Cubic SrPtAl from first principles

SrPtAl was built from SrPtGa (P213; itself a constructed crystal) by replacing Ga by Al.

How was it computed?
We optimised the atoms and lattice with plane-wave r2SCAN in VASP, keeping the symmetry. For comparison we relaxed it with PBEsol (VASP), the machine-learned potential PET-OMat-S and BEEF-vdW (VASP).

Computing times, on virtual CPUs of a shared Intel Xeon server
Method | k-points | One run
r2SCAN (VASP) | 5×5×5 | 3.8 min on 1 CPU
PBEsol (VASP) | 5×5×5 | 82 s on 1 CPU
BEEF-vdW (VASP) | 5×5×5 | 3 min on 1 CPU
LAK (VASP) | 5×5×5 | 5.9 min on 1 CPU
PET-OMat-S | n/a | under 1 s on 1 CPU
One run is the wall time to compute the 12-atom cell from scratch, at fixed geometry with those k-points, plus any analysis of its bands, orbitals and charges, which differs between methods.

BEEF-vdW is a GGA with nonlocal correlation for dispersion forces, fitted with surface chemistry in mind. The density of states is a broadened average over interpolated bands, and can be 20% or more from the value at the Fermi level itself.

Where are the atoms?
The crystal is cubic (P213). Its primitive cell in POSCAR format:
SrPtAl
1.0
6.7147 0 0
0 6.7147 0
0 0 6.7147
Al Sr Pt
4 4 4
Direct
0.4019 0.4019 0.4019
0.0981 0.5981 0.9019
0.9019 0.0981 0.5981
0.5981 0.9019 0.0981
0.0944 0.0944 0.0944
0.4056 0.9056 0.5944
0.5944 0.4056 0.9056
0.9056 0.5944 0.4056
0.8266 0.8266 0.8266
0.6734 0.1734 0.3266
0.3266 0.6734 0.1734
0.1734 0.3266 0.6734

What is known of its stability?
At 0 K, PET-OMat-S finds no imaginary vibration at the zone centre.

What does the calculation predict?
Formation energy (eV/atom): r2SCAN gives −0.955, PBEsol gives −0.807, PET-OMat-S gives −0.852, BEEF-vdW gives −0.842
Volume per atom (Å³): r2SCAN gives 25.23, PBEsol gives 24.77, PET-OMat-S gives 25.72, BEEF-vdW gives 26.03
Bulk modulus (GPa): PET-OMat-S gives 58
Density of states within 0.4 eV of E_F (states/eV per atom): r2SCAN gives 0.48, PBEsol gives 0.51, BEEF-vdW gives 0.52

It has no band gap in r2SCAN.